Relaxed structures from a DFT study of an O vacancy in a stack of amorphous Al2O3 between TaN(001) electrodes

They can include metastable forms and reference structures, such as a clean host or a free molecule. Learned potentials proposed many of the starting structures, and made any amorphous part.

A periodic cell (Al74N65O110Ta65), relaxed in HSE06:
314
Lattice="11.2093 0 0 0 11.2093 0 0.1236 -0.2526 26.5632" pbc="T T T"
N 7.117 0.205 0.124
Ta 6.534 2.259 0.071
Ta 10.859 3.042 0.101
N 1.826 3.63 0.081
Ta 4.089 4.051 0.137
N 6.239 4.509 0.058
Ta 8.365 5.057 0.094
Ta 5.755 6.681 0.132
N 9.619 9.677 0.057
Ta 4.989 11.057 0.138
Ta 9.276 0.633 0.204
Ta 1.968 1.453 0.162
Ta 1.498 5.777 0.168
Ta 10.022 7.473 0.195
Ta 3.228 8.209 0.183
Ta 0.521 10.244 0.216
Ta 8.756 2.944 1.994
Ta 10.334 5.478 2.025
N 7.611 9.296 1.998
Ta 4.587 2.049 2.081
Ta 3.393 6.266 2.129
N 2.595 1.509 2.185
Ta 5.987 4.39 2.221
Ta 7.808 7.112 2.165
Ta 5.425 8.81 2.196
N 0.581 9.716 2.246
Ta 9.688 9.928 2.189
Ta 2.452 10.657 2.223
N 4.74 10.958 2.194
N 6.75 2.36 2.298
N 10.812 3.341 2.32
Ta 1.713 3.442 2.252
N 8.155 4.981 2.349
N 1.313 5.537 2.303
N 5.604 6.586 2.263
Ta 1.057 7.742 2.301
N 9.994 7.662 2.329
N 3.183 8.533 2.262
Ta 6.946 0.169 2.357
N 9.042 0.821 2.364
Ta 11.174 1.183 2.371
N 3.806 4.119 2.399
N 10.518 5.419 4.247
Ta 7.309 9.374 4.159
Ta 2.052 1.45 4.296
N 4.292 1.859 4.312
N 8.662 2.795 4.324
Ta 5.717 6.822 4.348
Ta 0.421 10.319 4.301
N 6.136 4.606 4.449
Ta 1.436 5.945 4.428
N 3.608 6.201 4.385
N 7.799 7.156 4.428
Ta 2.954 8.344 4.364
N 2.66 10.543 4.444
Ta 4.924 11.062 4.375
Ta 9.155 0.629 4.527
Ta 6.486 2.397 4.503
N 1.772 3.666 4.509
Ta 4.035 3.966 4.541
Ta 8.369 4.978 4.549
Ta 9.932 7.438 4.469
N 0.782 8.111 4.478
N 5.157 8.906 4.453
N 9.51 9.648 4.45
N 7.031 0.286 4.63
Ta 10.776 3.349 4.566
N 11.17 1.208 4.689
N 7.391 9.265 6.185
N 2.314 1.468 6.536
Ta 10.26 5.357 6.487
N 1.188 5.724 6.55
N 5.584 6.649 6.51
N 3.276 8.501 6.46
N 0.382 10.059 6.538
Ta 4.422 2.077 6.563
N 6.599 2.197 6.648
Ta 8.613 2.936 6.559
N 3.782 4.229 6.631
Ta 3.298 6.36 6.578
Ta 1.05 7.969 6.621
N 4.792 11.045 6.619
N 10.76 3.144 6.651
Ta 6.003 4.416 6.725
N 8.065 5.034 6.698
Ta 7.805 7.228 6.678
N 10.038 7.564 6.658
Ta 5.394 8.887 6.746
N 9.147 0.715 6.76
Ta 1.686 3.59 6.778
Ta 9.391 9.693 6.765
Ta 2.559 10.505 6.797
Ta 7.015 0.046 6.901
Ta 0.189 1.002 6.914
Ta 1.426 5.776 8.637
Ta 5.708 6.852 8.587
Ta 3.057 8.511 8.647
Ta 6.399 2.568 8.742
Ta 10.918 3.332 8.722
Ta 3.969 4.193 8.749
N 3.528 6.35 8.744
Ta 2.078 1.715 8.846
N 4.317 1.99 8.826
N 8.604 2.974 8.823
Ta 8.072 5.25 8.771
N 10.373 5.455 8.843
Ta 9.686 7.663 8.784
Ta 0.527 10.278 8.764
Ta 4.961 10.992 8.839
Ta 8.979 0.559 8.894
N 0.891 7.991 8.9
N 1.825 3.774 8.998
N 6.035 4.718 8.952
N 5.16 8.884 9.003
Ta 7.342 9.368 9.011
N 6.933 0.374 9.108
N 11.132 1.179 9.13
N 9.587 9.78 9.053
N 2.673 10.705 9.077
N 7.575 7.165 9.606
O 6.598 2.747 10.833
Al 8.53 2.978 10.837
O 10.646 3.422 10.826
O 1.169 5.896 10.821
O 10.232 7.351 10.848
Al 0.88 7.908 10.844
O 9.204 1.253 10.88
O 3.866 4.43 10.908
O 8.553 4.884 10.889
Al 10.488 5.374 10.907
O 2.918 8.494 10.9
O 1.683 1.695 10.991
O 0.84 9.89 11.011
Al 2.758 10.412 10.98
O 4.597 10.887 10.952
Al 11.038 1.583 11.075
O 7.483 9.331 11.157
Al 7.217 7.603 11.266
Al 5.218 3.538 11.67
Al 2.466 5.087 11.829
O 5.631 7.648 12.073
Al 3.907 7.787 12.241
Al 5.316 0.551 12.294
O 4.361 2.098 12.353
O 2.632 -0.009 12.605
O 7.13 0.365 12.613
Al 2.518 1.89 12.56
Al 8.073 10.039 12.637
O 11.096 0.654 12.722
O 8.544 3.138 12.671
O 10.216 5.651 12.705
O 7.982 6.922 12.731
O 0.611 7.969 12.668
Al 0.191 10.031 12.73
Al 8.554 5.002 12.762
O 2.856 6.501 12.83
Al 10.004 7.495 12.818
O 9.72 9.41 12.751
O 2.01 3.76 12.9
O 5.884 4.559 12.897
Al 7.966 1.698 13.426
O 3.341 8.818 13.569
Al 6.513 7.62 13.66
Al 1.893 7.835 13.888
O 4.927 -0.008 13.975
O 7.493 9.063 14.113
Al 3.293 10.48 14.068
O 1.78 1.752 14.322
Al 11.016 1.271 14.381
Al 6.502 4.029 14.379
O 0.989 9.68 14.387
O 9.091 0.825 14.487
O 6.609 2.273 14.451
O 8.039 4.904 14.468
Al 1.422 3.653 14.598
O 5.232 7.328 14.669
O 10.89 2.975 14.844
O 9.931 7.578 14.756
Al 5.485 1.115 15.284
O 1.559 7.181 15.486
Al 8.479 8.339 15.455
O 2.828 3.448 15.747
O 2.819 10.939 15.706
Al 11.057 6.577 15.775
Al 2.869 1.594 15.904
Al 8.554 0.208 16.04
O 11.235 0.455 15.976
O 6.029 4.682 16.014
Al 1.193 10.332 16.039
Al 10.274 4.053 16.105
O 7.417 7.005 16.076
Al 7.916 5.257 16.216
O 3.893 5.764 16.239
Al 5.47 6.598 16.168
O 6.766 0.276 16.284
O 8.505 3.588 16.607
Al 4.26 4.092 16.562
O 8.806 9.731 16.562
O 9.628 5.708 16.662
Al 2.461 6.4 16.851
O 9.265 1.158 17.358
O 1.853 1.537 17.428
Al 11.181 1.55 17.442
O 11.194 7.259 17.521
O 10.992 3.344 17.59
O 0.96 9.76 17.731
O 5.521 7.121 17.847
Al 8.212 2.46 17.89
O 2.907 7.71 17.948
Al 6.174 0.249 18.003
O 6.52 2.044 18.19
O 1.972 5.293 18.172
O 4.289 3.834 18.276
Al 9.706 6.521 18.327
Al 1.259 8.114 18.395
Al 8.724 9.692 18.389
O 4.908 10.377 18.367
O 8.566 7.953 18.474
Al 0.582 4.414 18.745
O 8.05 5.639 18.678
Al 7.021 7.138 18.738
O 7.495 10.822 19.049
Al 2.417 1.587 19.118
O 11.185 1.098 19.215
Al 4.36 7.566 19.247
Al 0.527 10.579 19.328
Al 5.433 2.895 19.374
O 10.118 9.812 19.384
O 4.162 1.55 19.454
O 8.814 2.932 19.501
O 1.747 3.247 19.546
Al 3.149 4.63 19.5
O 2.268 -0.15 19.587
O 10.664 5.567 19.552
Al 3.947 10.442 19.781
O 6.292 4.33 20.04
Al 8.005 4.466 20.02
O 6.183 7.906 20.047
O 4.101 6.008 20.069
O 1.118 7.759 20.087
O 3.51 8.784 20.327
Al 9.952 1.808 20.381
Al 7.415 0.119 20.89
O 6.368 1.792 20.924
O 4.079 3.597 20.891
O 9.191 0.412 21.089
O 1.657 5.134 21.115
Al 0.207 6.491 21.121
O 0.574 10.118 21.125
Al 9.856 9.677 21.189
O 4.625 -0.134 21.3
Al 4.274 1.708 21.305
O 10.847 3 21.32
Al 5.138 5.052 21.286
O 2.357 1.63 21.376
Al 1.454 3.285 21.377
Al 2.016 8.665 21.402
O 7.913 9.525 21.432
O 10.2 7.836 21.503
O 8.451 4.96 21.6
Al 6.773 8.064 21.745
Al 1.625 0.12 21.942
O 5.949 6.427 22.082
Al 9.683 3.956 22.429
O 10.845 5.35 22.647
O 1.507 7.365 22.591
O 2.598 10.03 22.648
O 6.863 0.144 22.731
O 8.516 2.609 22.743
Al 6.636 2.308 22.781
O 5.413 8.752 22.789
O 6.132 4.143 22.891
Al 1.984 5.39 22.937
O 7.984 7.293 22.914
Al 5.231 10.515 22.861
O 0.438 0.815 23.026
O 4.805 1.879 22.986
O 1.763 3.552 23.105
O 3.776 5.641 23.082
Al 7.401 5.595 23.069
O 9.843 9.74 23.128
Al 9.572 7.896 23.15
Al 4.722 7.221 23.494
Al 8.205 10.5 23.528
Al 1.011 2.219 24.024
Al 4.89 4.585 24.188
Al 10.871 10.929 24.195
O 8.747 4.919 24.263
O 10.65 3.072 24.389
O 9.175 0.485 24.485
Al 8.78 2.301 24.49
Al 10.62 5.355 24.466
O 10.51 7.268 24.509
Al 1.225 7.68 24.474
O 3.228 8.13 24.527
Al 2.839 9.989 24.504
O 4.505 10.885 24.452
O 2.455 1.313 24.604
Al 4.191 1.688 24.601
O 6.919 2.106 24.593
O 1.348 5.794 24.589
O 5.784 6.209 24.578
O 7.592 9.325 24.602
O 0.95 9.607 24.598
N 0.152 0.707 25.792
N 10.667 5.048 26.346
N 8.806 2.571 26.368
N 4.412 1.627 26.474
N 3.744 5.879 26.502
N 8.007 6.942 26.495
N 1.162 7.73 26.52
N 5.403 8.609 26.521
Ta 7.494 9.008 26.475
N 2.849 10.26 26.493
